Relaxed surfaces of Al13Ge2Zr5 (I-4)

Miller indices refer to the conventional cell with roughly a = 8.9 Å, c = 17.6 Å. A slab's termination, or an adsorbate's site, needn't be the most stable one. Unless it was free, the lattice is the bulk crystal's, which may come from another functional.

A (134) slab (130 Al, 20 Ge and 50 Zr atoms), relaxed in r2SCAN with the first 40 atoms held:
200
Lattice="10.7375 0 0 3.3677 27.1481 0 0 0 24.6186" pbc="T T F"
Ge 7.955 5.079 12.234
Zr 4.356 18.67 12.226
Zr 13.602 24.132 12.232
Ge 12.805 26.79 12.225
Al 6.685 0.353 12.302
Al 0.943 1.722 12.311
Zr 8.75 2.375 12.266
Al 5.95 3.067 12.316
Al 10.976 4.43 12.319
Al 5.137 5.767 12.261
Al 2.325 6.456 12.305
Al 10.215 7.147 12.304
Zr 7.264 7.766 12.298
Al 4.478 8.509 12.309
Al 9.452 9.86 12.289
Al 6.623 10.536 12.315
Al 3.728 11.218 12.312
Al 11.593 11.897 12.295
Al 8.736 12.574 12.31
Zr 5.779 13.23 12.308
Al 2.963 13.939 12.274
Al 7.975 15.275 12.3
Al 5.132 15.968 12.311
Al 2.313 16.647 12.32
Al 7.26 18 12.317
Zr 9.489 20.025 12.326
Al 6.543 20.73 12.331
Al 3.667 21.406 12.323
Al 11.551 22.095 12.35
Al 8.656 22.754 12.309
Al 5.791 23.425 12.307
Al 10.749 24.761 12.294
Al 5.052 26.148 12.31
Ge 3.934 1.062 12.394
Zr 3.154 3.721 12.353
Zr 1.67 9.198 12.354
Zr 10.92 14.674 12.351
Ge 10.252 17.363 12.386
Al 12.335 19.38 12.358
Zr 7.959 25.52 12.383
Ge 9.4 11.341 7.201
Ge 7.983 16.716 7.237
Al 5.162 17.395 7.236
Ge 6.874 1.882 7.33
Al 7.37 9.308 7.333
Al 4.483 20.136 7.27
Al 3.721 22.868 7.255
Al 13.732 25.608 7.261
Al 1.833 0.491 7.408
Al 9.74 1.196 7.359
Al 9.004 3.918 7.362
Al 11.14 5.99 7.433
Al 8.194 6.627 7.35
Al 5.344 7.295 7.387
Al 6.712 12.054 7.386
Ge 3.945 12.717 7.383
Al 6.004 14.721 7.392
Al 2.383 18.095 7.377
Al 6.723 22.188 7.425
Al 11.638 23.584 7.371
Zr 0.992 3.201 7.586
Zr 10.169 8.719 7.586
Zr 8.754 14.038 7.572
Zr 7.245 19.344 7.64
Al 3.852 2.521 7.721
Zr 6.147 4.525 7.682
Al 3.204 5.22 7.672
Al 2.374 8.025 7.654
Al 1.583 10.666 7.721
Zr 3.191 15.345 7.707
Al 11.032 16.04 7.714
Al 10.215 18.788 7.708
Al 9.446 21.431 7.656
Al 8.75 24.274 7.658
Zr 5.75 24.857 7.673
Zr 10.932 26.372 7.672
Al 7.933 26.894 7.724
Zr 4.599 10.073 7.781
Al 11.626 13.376 7.755
Zr 12.409 20.843 7.758
Ge 5.719 19.04 9.817
Ge 4.216 24.464 9.815
Al 12.208 25.172 9.835
Zr 0.198 0.009 9.922
Al 8.168 0.788 9.879
Al 2.358 2.11 9.947
Al 10.267 2.783 9.898
Al 7.438 3.451 9.879
Al 4.536 4.161 9.94
Al 1.657 4.83 9.942
Zr 9.446 5.484 9.922
Al 6.666 6.217 9.85
Al 11.607 7.536 9.941
Al 8.761 8.216 9.9
Al 6.017 8.909 9.915
Zr 8.025 10.936 9.857
Al 7.354 13.673 9.936
Al 4.53 14.344 9.943
Al 9.45 15.685 9.928
Zr 6.547 16.399 9.853
Al 3.724 17.021 9.885
Al 3.031 19.741 9.899
Zr 5.061 21.774 9.856
Al 13.025 22.487 9.902
Al 9.378 25.852 9.948
Zr 5.353 1.449 10.025
Zr 3.876 6.946 10.005
Ge 3.097 9.6 9.986
Al 10.887 10.266 9.98
Al 5.3 11.671 9.956
Zr 2.454 12.287 9.98
Al 10.182 12.985 9.992
Al 12.352 15.001 9.97
Al 8.718 18.367 9.954
Ge 10.91 20.432 9.993
Al 7.967 21.105 9.962
Zr 10.227 23.123 10.009
Al 7.284 23.82 9.954
Al 6.49 26.529 9.978
Zr 11.666 17.766 10.07
Zr 6.531 4.729 14.555
Ge 5.834 7.423 14.621
Zr 5.043 10.121 14.609
Ge 4.344 12.84 14.642
Al 6.574 14.916 14.634
Zr 3.561 15.498 14.632
Al 5.809 17.604 14.628
Al 4.33 23.025 14.627
Zr 11.408 26.409 14.558
Zr 2.453 0.616 14.717
Al 10.252 1.354 14.699
Al 7.348 1.999 14.667
Al 1.633 3.356 14.731
Al 9.505 4.044 14.686
Al 3.671 5.348 14.701
Al 8.782 6.738 14.663
Al 2.967 8.114 14.706
Al 8.023 9.475 14.661
Al 2.244 10.815 14.72
Al 7.315 12.182 14.684
Al 12.155 13.525 14.665
Al 9.395 14.208 14.694
Al 11.514 16.223 14.73
Zr 8.737 16.951 14.705
Al 2.939 18.27 14.654
Al 10.768 18.971 14.736
Al 7.934 19.65 14.702
Al 5.091 20.309 14.65
Zr 12.829 20.964 14.655
Al 10.006 21.648 14.685
Al 12.206 23.708 14.667
Al 9.354 24.38 14.742
Al 3.593 25.753 14.683
Al 4.465 2.698 14.775
Zr 0.91 6.125 14.766
Ge 11.023 8.821 14.803
Zr 10.205 11.463 14.751
Zr 7.25 22.419 14.751
Ge 6.641 25.12 14.811
Al 8.638 27.096 14.78
Zr 4.351 7.027 16.839
Al 8.723 0.954 16.948
Zr 5.784 1.564 16.946
Al 7.952 3.597 16.895
Al 7.274 6.377 16.899
Zr 2.802 12.517 16.863
Al 5.128 14.531 16.891
Al 4.325 17.212 16.868
Zr 12.097 17.848 16.917
Al 3.647 19.866 16.913
Al 2.915 22.67 16.908
Zr 10.64 23.178 16.928
Zr 5.095 24.69 16.949
Zr 9.536 8.349 16.978
Al 6.567 9.042 16.967
Al 5.765 11.844 16.962
Zr 7.952 13.905 17.024
Zr 6.535 19.147 17.03
Al 12.826 25.281 16.961
Zr 10.909 3.076 17.062
Al 0.74 0.226 17.192
Al 5.071 4.3 17.225
Al 3.609 9.769 17.221
Al 8.538 11.067 17.202
Al 10.669 13.125 17.24
Al 10.015 15.837 17.236
Al 9.295 18.536 17.247
Al 8.485 21.205 17.246
Al 5.626 21.891 17.208
Al 2.93 2.266 17.288
Al 2.301 4.998 17.273
Ge 2.056 15.163 17.252
Ge 11.359 20.518 17.272
Al 9.955 25.967 17.263
Ge 10.278 5.738 17.392
Al 1.595 7.741 17.354
Al 11.514 10.434 17.359
Ge 7.32 16.55 17.403
Al 7.86 23.953 17.372
Al 7.105 26.697 17.363

A (123) slab (104 Al, 16 Ge and 40 Zr atoms), relaxed in r2SCAN with the first 58 atoms held:
160
Lattice="10.7375 0 0 -3.6849 19.5471 0 0 0 28.0291" pbc="T T F"
Al -1.262 15.138 11.679
Zr 6.55 15.849 11.69
Al 3.696 16.466 11.827
Zr 0.906 17.208 12.007
Al -2.001 17.84 12.01
Ge 5.752 18.488 12.004
Al 3 19.185 12.166
Ge 3.934 0.331 12.343
Al 0.943 0.995 12.34
Zr 8.75 1.65 12.375
Al 5.95 2.33 12.508
Zr 3.154 2.974 12.624
Al 0.238 3.683 12.676
Ge 7.955 4.338 12.67
Al 5.137 5.017 12.78
Al 2.325 5.695 12.907
Al -0.522 6.382 12.989
Zr 7.264 6.997 13.058
Al 4.478 7.733 13.159
Zr 1.67 8.412 13.286
Al -1.285 9.077 13.302
Al 6.623 9.745 13.41
Al 3.728 10.422 13.489
Al 0.855 11.097 13.554
Al -2.001 11.768 13.651
Zr 5.779 12.419 13.728
Al 2.963 13.128 13.78
Zr 0.182 13.848 13.945
Al 7.975 14.45 13.967
Al 5.132 15.137 14.062
Al 2.313 15.81 14.154
Ge -0.485 16.513 14.305
Al 7.26 17.154 14.314
Zr 4.356 17.83 14.305
Al 1.598 18.519 14.522
Zr -1.249 19.162 14.567
Al 10.228 0.314 14.657
Al 7.352 0.987 14.732
Al 4.499 1.667 14.841
Al 1.603 2.326 14.88
Al 9.476 2.993 14.96
Zr 6.55 3.704 14.971
Al 3.696 4.321 15.108
Zr 0.906 5.063 15.288
Al 8.736 5.695 15.291
Ge 5.752 6.343 15.285
Al 3 7.04 15.447
Ge 0.249 7.733 15.624
Al 7.995 8.397 15.621
Zr 5.065 9.052 15.656
Al 2.265 9.732 15.789
Zr -0.531 10.376 15.905
Al 7.291 11.085 15.957
Ge 4.27 11.74 15.951
Al 1.453 12.419 16.061
Al -1.36 13.097 16.188
Al 6.53 13.784 16.27
Zr 3.579 14.399 16.339
Al 9.619 1.137 7.617
Ge 7.114 1.798 7.66
Al 9.031 3.797 7.744
Zr 1.025 2.943 7.833
Al 2.455 0.424 7.876
Al 3.938 2.495 7.934
Al 0.445 5.789 8.041
Al 8.201 6.472 8.024
Zr 6.166 4.386 8.13
Al 3.215 5.064 8.132
Al 5.347 7.138 8.114
Al 7.378 9.134 8.318
Al 2.39 7.823 8.462
Zr -0.565 8.496 8.511
Ge -1.33 11.157 8.452
Al 6.716 11.843 8.708
Ge 3.942 12.497 8.783
Zr 4.606 9.83 8.858
Al 1.586 10.419 8.853
Zr -1.987 13.795 9.131
Al 5.988 14.462 9.053
Ge -2.857 16.447 9.112
Al 0.888 13.106 9.216
Al 5.153 17.12 9.253
Zr 3.182 15.057 9.433
Al 0.295 15.752 9.48
Al 2.394 17.797 9.472
Al 8.115 0.239 9.663
Zr -3.476 19.122 9.715
Al -0.513 18.441 9.811
Zr 5.341 1.001 10.048
Al 2.379 1.738 10.142
Al 10.256 2.346 10.091
Al 7.481 2.967 10.128
Al 4.58 3.724 10.324
Al 1.664 4.379 10.357
Zr 9.45 5.031 10.451
Al 6.681 5.767 10.468
Zr 3.88 6.468 10.68
Al 0.885 7.066 10.693
Al 8.772 7.739 10.748
Al 6.016 8.425 10.838
Ge 3.095 9.096 10.978
Zr 8.026 10.435 11.027
Al 0.151 9.756 11.058
Al 5.302 11.157 11.209
Zr 2.453 11.762 11.3
Al -0.55 12.452 11.399
Al 7.353 13.138 11.432
Al 4.531 13.807 11.524
Al 1.597 14.457 11.617
Al 0.777 15.076 16.503
Zr -1.999 15.821 16.548
Al 5.815 16.482 16.561
Al 2.951 17.139 16.669
Al 0.034 17.822 16.83
Al -2.794 18.503 16.879
Al 5.093 19.16 16.912
Zr 5.781 0.262 16.993
Al 2.957 0.94 17.099
Al 8.007 2.313 17.212
Zr 0.197 1.697 17.256
Al 5.157 2.98 17.331
Al 2.294 3.648 17.493
Zr 4.341 5.663 17.536
Al 7.267 5.006 17.576
Ge -0.397 4.381 17.663
Zr -1.248 7.013 17.825
Al 1.577 6.357 17.862
Al 6.545 7.74 17.921
Al 3.627 8.385 17.985
Al 0.748 9.139 18.24
Zr 2.847 11.131 18.213
Al 8.723 9.764 18.311
Al 5.836 10.416 18.283
Al -0.012 11.821 18.527
Zr 7.969 12.508 18.505
Al 5.132 13.124 18.483
Al 4.349 15.82 18.748
Ge 2.082 13.734 18.87
Al -0.718 14.438 18.935
Zr 1.371 16.447 18.857
Zr 6.547 17.723 19.127
Al 3.653 18.44 19.107
Ge 7.321 15.091 19.159
Al -1.431 17.096 19.263
Al 6.596 1.679 19.436
Zr 3.587 2.194 19.507
Ge 0.631 19.056 19.542
Al 1.441 0.193 19.587
Al 9.314 0.871 19.628
Zr 8.775 3.677 19.703
Al 5.756 4.264 19.791
Al 0.809 2.905 20.032
Al 4.996 7.029 20.095
Al 2.893 4.945 20.171
Al 7.74 6.297 20.195
Zr 2.057 7.712 20.227
Al 0.071 5.62 20.308
Al 4.306 9.619 20.319
Al -0.839 8.238 20.5
Zr 7.188 9.037 20.48

A (001) slab (52 Al, 8 Ge and 20 Zr atoms), relaxed in r2SCAN with the first 40 atoms held:
80
Lattice="8.8957 0 0 0 8.8957 0 0 0 30.2749" pbc="T T F"
Ge 3.562 1.773 11.721
Ge 5.334 7.123 11.721
Zr 6.179 0.87 11.787
Zr 0.935 2.652 11.791
Zr 4.448 4.448 11.788
Zr 7.961 6.244 11.791
Zr 2.716 8.026 11.787
Al 0 0 11.871
Al 7.119 3.551 11.887
Al 1.777 5.345 11.887
Al 4.448 0 14.045
Al 1.771 0.89 14.046
Al 8.014 1.784 14.016
Al 5.338 2.677 14.043
Al 0 4.448 14.045
Al 3.558 6.219 14.043
Al 0.881 7.112 14.016
Al 7.125 8.006 14.046
Al 2.664 3.567 14.073
Al 6.232 5.329 14.073
Al 0.897 2.671 16.202
Al 4.448 4.448 16.218
Al 7.999 6.224 16.202
Zr 0 0 16.301
Zr 3.578 1.731 16.302
Zr 7.1 3.513 16.298
Zr 1.796 5.383 16.298
Zr 5.317 7.164 16.302
Ge 6.221 0.886 16.368
Ge 2.675 8.01 16.368
Al 2.686 3.571 18.349
Al 0 4.448 18.306
Al 6.21 5.325 18.349
Al 1.775 0.895 18.391
Al 8 1.775 18.4
Al 5.325 2.686 18.442
Al 3.571 6.21 18.442
Al 0.895 7.121 18.4
Al 7.121 8 18.391
Al 4.448 0 18.485
Ge 7.095 3.573 7.44
Ge 1.8 5.322 7.44
Al 3.524 1.758 7.546
Al 5.372 7.138 7.546
Al 0 0 7.555
Zr 6.256 0.974 7.71
Zr 0.833 2.756 7.734
Zr 4.448 4.448 7.717
Zr 8.063 6.14 7.734
Zr 2.639 7.921 7.71
Al 4.448 0 9.607
Al 1.765 0.875 9.658
Al 5.33 2.67 9.7
Al 2.671 3.554 9.693
Al 6.224 5.342 9.693
Al 3.565 6.226 9.7
Al 7.131 8.021 9.658
Al 8.01 1.766 9.75
Al 0 4.448 9.794
Al 0.886 7.13 9.75
Zr 0 0 20.47
Zr 3.503 1.803 20.478
Zr 7.183 3.591 20.474
Zr 1.712 5.304 20.474
Zr 5.393 7.093 20.478
Al 6.224 0.902 20.55
Ge 0.882 2.665 20.581
Al 4.448 4.448 20.552
Ge 8.014 6.231 20.581
Al 2.671 7.993 20.55
Al 4.448 0 22.593
Al 5.347 2.655 22.616
Al 3.549 6.241 22.616
Al 1.771 0.881 22.696
Al 7.985 1.764 22.706
Al 2.697 3.595 22.712
Al 6.198 5.301 22.712
Al 0.911 7.132 22.706
Al 7.124 8.014 22.696
Al 0 4.448 22.832

A (101) slab (52 Al, 8 Ge and 20 Zr atoms), relaxed in r2SCAN with the first 36 atoms held:
80
Lattice="8.8957 0 0 -4.4478 9.773 0 0 0 30.6672" pbc="T T F"
Ge 0.886 7.161 11.982
Al 2.686 9.416 12.129
Al 0 1.939 12.317
Al 1.784 4.25 12.509
Zr 3.513 6.699 12.733
Al -3.571 8.929 12.874
Zr 2.652 1.442 13.114
Al 4.448 3.874 13.307
Al -2.671 6.204 13.49
Al -0.895 8.552 13.705
Al 5.345 1.145 13.907
Al 7.112 3.448 14.079
Zr 0 5.884 14.334
Al 1.775 8.16 14.492
Zr 8.026 0.628 14.698
Al 0.89 3.069 14.884
Al 2.671 5.387 15.087
Al 4.448 7.669 15.246
Ge 1.773 0.184 15.421
Al 3.567 2.687 15.692
Zr 5.383 5.064 15.932
Al -1.775 7.345 16.086
Zr 0 9.614 16.24
Al 6.219 2.254 16.474
Ge -0.886 4.726 16.746
Al 0.895 6.937 16.865
Ge 2.675 9.151 16.999
Al 0 1.85 17.267
Zr 1.731 4.256 17.521
Al 3.571 6.485 17.657
Zr -3.578 8.825 17.781
Al 2.677 1.444 18.059
Al 4.448 3.785 18.256
Al -2.686 6.165 18.488
Al -0.897 8.486 18.664
Al 5.329 1.063 18.868
Ge 1.81 5.279 7.916
Al 3.709 6.917 7.852
Al 2.78 1.594 8.145
Zr -3.478 9.14 8.134
Zr 4.404 3.923 8.425
Ge -0.809 8.844 8.646
Al -2.734 6.291 8.698
Al 5.366 1.263 8.791
Ge 7.081 3.415 8.863
Al -0.121 5.862 9.404
Al 7.962 0.826 9.611
Zr 1.736 8.317 9.62
Zr 0.861 3.094 9.789
Al 2.772 5.463 10.279
Al 4.458 7.877 10.366
Al 1.777 0.466 10.537
Al 3.551 2.715 10.729
Al 5.367 5.061 10.98
Zr -1.709 7.519 11.157
Al 4.45 0.097 11.299
Zr 6.246 2.275 11.481
Al -0.87 4.629 11.731
Zr 7.155 3.477 19.098
Zr 1.802 8.009 19.325
Al -0.006 5.801 19.36
Al 7.978 0.649 19.642
Ge 0.879 3.259 19.989
Al 2.67 5.369 20.099
Al 4.447 7.657 20.21
Al 1.728 0.205 20.326
Zr 3.496 2.644 20.649
Al 5.368 4.891 20.852
Zr -1.806 7.191 21.007
Al 0.021 9.54 21.15
Al 6.162 2.084 21.665
Al -0.961 4.547 21.963
Al 0.885 6.814 21.995
Al 2.688 9.179 21.952
Zr 0.063 1.871 22.117
Zr 3.65 6.358 22.532
Al 2.647 0.851 22.745
Al 1.734 4.211 22.654
Al -3.642 8.792 22.664
Al 4.489 3.756 23.158
